Relaxed structures: In0.875Ga0.125As0.4375P0.5625/AlAs on In0.25Ga0.75As(001)

Each layer is strained to the substrate's lattice, and an alloy is one quasirandom cell.

A superlattice of the two layers (Al24As35Ga2In22P13), relaxed in r2SCAN:
96
Lattice="8.1459 0 0 0 8.1459 0 0 0 34.9604" pbc="T T T"
In 4.11 0.006 0.69
In 8.104 8.138 0.724
In 0.002 4.084 0.812
In 4.072 4.071 0.75
P 6.092 0.003 2.247
P 2.069 4.085 2.298
P 6.079 4.075 2.29
As 2.049 8.144 2.251
In 6.078 2.02 3.778
In 2.066 2.062 3.815
In 2.105 6.097 3.838
In 6.047 6.132 3.773
As 8.128 6.103 5.308
As 8.139 2.044 5.355
P 4.099 6.205 5.4
As 4.077 1.939 5.458
In 4.096 4.139 6.87
In 8.125 4.095 6.927
Ga 4.1 8.068 6.871
In 8.126 8.124 6.915
P 5.996 8.121 8.295
P 6.092 4.086 8.392
As 2.146 8.029 8.388
As 2.055 4.184 8.485
In 6.038 2.013 9.811
In 2.097 2.008 9.902
In 6.092 6.124 9.865
Ga 2.06 6.13 9.952
P 0.079 6.125 11.281
P 3.998 6.107 11.322
P 4.099 2.042 11.419
As 8.113 2.028 11.379
In 0.012 4.148 12.892
In 4.064 4.101 12.879
In 4.099 8.121 12.854
In 8.115 8.075 12.89
P 2.045 4.103 14.41
P 6.103 4.116 14.386
As 2.048 8.128 14.432
P 6.094 8.105 14.405
In 6.11 2.043 15.851
In 2.035 2.089 15.928
In 2.087 6.069 15.998
In 6.061 6.105 15.952
As 4.095 2.045 17.512
As 8.123 2.045 17.513
As 8.133 6.102 17.532
P 4.087 6.098 17.553
Al 4.077 8.108 18.836
Al 8.143 0.002 18.873
Al 4.086 4.105 18.859
Al 8.133 4.071 18.886
As 2.044 4.076 20.244
As 2.046 8.142 20.24
As 6.102 4.078 20.269
As 6.101 8.141 20.25
Al 2.045 2.035 21.626
Al 6.102 2.032 21.636
Al 2.037 6.11 21.634
Al 6.11 6.114 21.646
As 0.003 2.035 23.011
As 4.071 2.035 23.025
As 0.004 6.11 23.025
As 4.07 6.11 23.026
Al 0.002 0.002 24.404
Al 4.071 0 24.408
Al 0.002 4.07 24.404
Al 4.072 4.072 24.408
As 2.036 0.001 25.792
As 6.11 0 25.79
As 2.036 4.072 25.793
As 6.11 4.072 25.791
Al 2.037 2.034 27.177
Al 6.109 2.035 27.177
Al 2.037 6.111 27.176
Al 6.109 6.11 27.176
As 0.001 2.034 28.56
As 4.073 2.033 28.563
As 0.001 6.112 28.56
As 4.073 6.113 28.566
Al 0 0 29.95
Al 0.003 4.073 29.938
Al 4.07 4.071 29.944
Al 4.073 0.002 29.958
As 2.031 0.002 31.345
As 6.115 0.002 31.345
As 2.033 4.072 31.332
As 6.113 4.072 31.317
Al 2.025 2.043 32.731
Al 6.121 2.052 32.721
Al 2.031 6.104 32.725
Al 6.114 6.096 32.713
As 4.078 2.057 34.064
As 8.141 2.062 34.11
As 4.079 6.093 34.069
As 8.139 6.085 34.092
